Relaxed surfaces of SnTeY2 (R-3m)

Miller indices refer to the conventional cell with roughly a = 4.4 Å, c = 21.6 Å. A slab's termination, or an adsorbate's site, needn't be the most stable one. Unless it was free, the lattice is the bulk crystal's, which may come from another functional.

A (10-14) slab (3 Sn, 3 Te and 6 Y atoms), relaxed in RPBE:
12
Lattice="4.433 0 0 0 8.9295 0 0 0 21.7156" pbc="T T F"
Sn 2.216 6.687 7.513
Te 2.216 2.266 7.677
Y 0 4.579 7.821
Y 0 8.849 7.864
Y 2.216 6.805 10.761
Sn 0 0 10.858
Te 0 4.465 10.858
Y 2.216 2.124 10.955
Y 0 0.08 13.852
Y 0 4.35 13.894
Te 2.216 6.664 14.039
Sn 2.216 2.243 14.203

A (10-14) slab with H added as an adsorbate (1 H, 6 Sn, 6 Te and 12 Y atoms), relaxed in RPBE with the first 16 atoms held:
25
Lattice="8.866 0 0 0 8.9295 0 0 0 21.7156" pbc="T T F"
Sn 2.216 6.687 6.263
Sn 6.649 6.687 6.263
Te 2.216 2.266 6.427
Te 6.649 2.266 6.427
Y 0 4.579 6.571
Y 4.433 4.579 6.571
Y 0 8.849 6.614
Y 4.433 8.849 6.614
Y 2.216 6.805 9.511
Y 6.649 6.805 9.511
Sn 0 0 9.608
Sn 4.433 0 9.608
Te 0 4.465 9.608
Te 4.433 4.465 9.608
Y 2.216 2.124 9.705
Y 6.649 2.124 9.705
Y 0.02 0.166 12.589
Y 0.02 4.233 12.626
Y 4.485 4.47 12.632
Y 4.484 8.866 12.594
Te 2.188 6.65 12.798
Te 6.745 6.65 12.802
Sn 6.564 2.23 12.948
Sn 2.418 2.222 12.977
H 0.491 2.223 13.533

A (10-14) slab with H added as an adsorbate (1 H, 6 Sn, 6 Te and 12 Y atoms), relaxed in RPBE with the first 16 atoms held:
25
Lattice="8.866 0 0 0 8.9295 0 0 0 21.7156" pbc="T T F"
Sn 2.216 6.687 6.263
Sn 6.649 6.687 6.263
Te 2.216 2.266 6.427
Te 6.649 2.266 6.427
Y 0 4.579 6.571
Y 4.433 4.579 6.571
Y 0 8.849 6.614
Y 4.433 8.849 6.614
Y 2.216 6.805 9.511
Y 6.649 6.805 9.511
Sn 0 0 9.608
Sn 4.433 0 9.608
Te 0 4.465 9.608
Te 4.433 4.465 9.608
Y 2.216 2.124 9.705
Y 6.649 2.124 9.705
Y 0 0.177 12.591
Y 0 4.243 12.63
Y 4.433 4.462 12.636
Y 4.433 8.9 12.596
Te 2.165 6.661 12.792
Te 6.701 6.661 12.792
Sn 2.347 2.237 12.96
Sn 6.519 2.237 12.96
H 0 2.228 13.473

A (10-14) slab with H added as an adsorbate (1 H, 6 Sn, 6 Te and 12 Y atoms), relaxed in RPBE with the first 16 atoms held:
25
Lattice="8.866 0 0 0 8.9295 0 0 0 21.7156" pbc="T T F"
Sn 2.216 6.687 6.263
Sn 6.649 6.687 6.263
Te 2.216 2.266 6.427
Te 6.649 2.266 6.427
Y 0 4.579 6.571
Y 4.433 4.579 6.571
Y 0 8.849 6.614
Y 4.433 8.849 6.614
Y 2.216 6.805 9.511
Y 6.649 6.805 9.511
Sn 0 0 9.608
Sn 4.433 0 9.608
Te 0 4.465 9.608
Te 4.433 4.465 9.608
Y 2.216 2.124 9.705
Y 6.649 2.124 9.705
Y 0.057 4.271 12.636
Y 4.558 4.286 12.602
Y 4.563 8.911 12.61
Y 8.851 8.881 12.574
Te 2.282 6.597 12.787
Te 6.7 6.577 12.816
Sn 2.293 2.077 12.939
Sn 6.719 2.17 12.98
H 1.549 3.356 14.051

A (10-14) slab with H added as an adsorbate (1 H, 6 Sn, 6 Te and 12 Y atoms), relaxed in RPBE with the first 16 atoms held:
25
Lattice="8.866 0 0 0 8.9295 0 0 0 21.7156" pbc="T T F"
Sn 2.216 6.687 6.263
Sn 6.649 6.687 6.263
Te 2.216 2.266 6.427
Te 6.649 2.266 6.427
Y 0 4.579 6.571
Y 4.433 4.579 6.571
Y 0 8.849 6.614
Y 4.433 8.849 6.614
Y 2.216 6.805 9.511
Y 6.649 6.805 9.511
Sn 0 0 9.608
Sn 4.433 0 9.608
Te 0 4.465 9.608
Te 4.433 4.465 9.608
Y 2.216 2.124 9.705
Y 6.649 2.124 9.705
Y 0 0.028 12.628
Y 4.433 0.023 12.603
Y 4.433 4.344 12.656
Te 2.259 6.672 12.72
Te 6.607 6.672 12.72
Sn 2.24 2.197 12.926
Sn 6.626 2.197 12.926
Y 0 4.425 13.023
H 0 5.006 14.916

A (10-14) slab with S added as an adsorbate (1 S, 6 Sn, 6 Te and 12 Y atoms), relaxed in RPBE with the first 16 atoms held:
25
Lattice="8.866 0 0 0 8.9295 0 0 0 21.7156" pbc="T T F"
Sn 2.216 6.687 6.263
Sn 6.649 6.687 6.263
Te 2.216 2.266 6.427
Te 6.649 2.266 6.427
Y 0 4.579 6.571
Y 4.433 4.579 6.571
Y 0 8.849 6.614
Y 4.433 8.849 6.614
Y 2.216 6.805 9.511
Y 6.649 6.805 9.511
Sn 0 0 9.608
Sn 4.433 0 9.608
Te 0 4.465 9.608
Te 4.433 4.465 9.608
Y 2.216 2.124 9.705
Y 6.649 2.124 9.705
Te 2.22 6.79 12.607
Y 4.627 8.872 12.586
Y 8.679 8.872 12.587
Y 0.176 4.263 12.792
Y 4.263 4.263 12.791
Te 6.653 6.481 12.822
Sn 2.22 1.868 12.858
Sn 6.653 2.232 12.931
S 2.221 3.789 14.514

A (10-14) slab with S added as an adsorbate (1 S, 6 Sn, 6 Te and 12 Y atoms), relaxed in RPBE with the first 16 atoms held:
25
Lattice="8.866 0 0 0 8.9295 0 0 0 21.7156" pbc="T T F"
Sn 2.216 6.687 6.263
Sn 6.649 6.687 6.263
Te 2.216 2.266 6.427
Te 6.649 2.266 6.427
Y 0 4.579 6.571
Y 4.433 4.579 6.571
Y 0 8.849 6.614
Y 4.433 8.849 6.614
Y 2.216 6.805 9.511
Y 6.649 6.805 9.511
Sn 0 0 9.608
Sn 4.433 0 9.608
Te 0 4.465 9.608
Te 4.433 4.465 9.608
Y 2.216 2.124 9.705
Y 6.649 2.124 9.705
Y 8.864 0.125 12.627
Y 4.433 4.511 12.618
Y 4.432 8.8 12.59
Y 8.864 4.261 12.664
Te 2.143 6.637 12.804
Te 6.72 6.638 12.804
Sn 2.452 2.205 12.941
Sn 6.41 2.205 12.936
S 0.007 2.205 14.316

A (10-14) slab (6 Sn, 6 Te and 12 Y atoms), relaxed in RPBE with the first 16 atoms held:
24
Lattice="8.866 0 0 0 8.9295 0 0 0 21.7156" pbc="T T F"
Sn 2.216 6.687 6.263
Sn 6.649 6.687 6.263
Te 2.216 2.266 6.427
Te 6.649 2.266 6.427
Y 0 4.579 6.571
Y 4.433 4.579 6.571
Y 0 8.849 6.614
Y 4.433 8.849 6.614
Y 2.216 6.805 9.511
Y 6.649 6.805 9.511
Sn 0 0 9.608
Sn 4.433 0 9.608
Te 0 4.465 9.608
Te 4.433 4.465 9.608
Y 2.216 2.124 9.705
Y 6.649 2.124 9.705
Y 0 0.088 12.601
Y 4.433 0.088 12.601
Y 4.435 4.353 12.645
Y 8.864 4.353 12.645
Te 2.216 6.667 12.793
Te 6.649 6.668 12.782
Sn 2.216 2.247 12.94
Sn 6.649 2.247 12.953
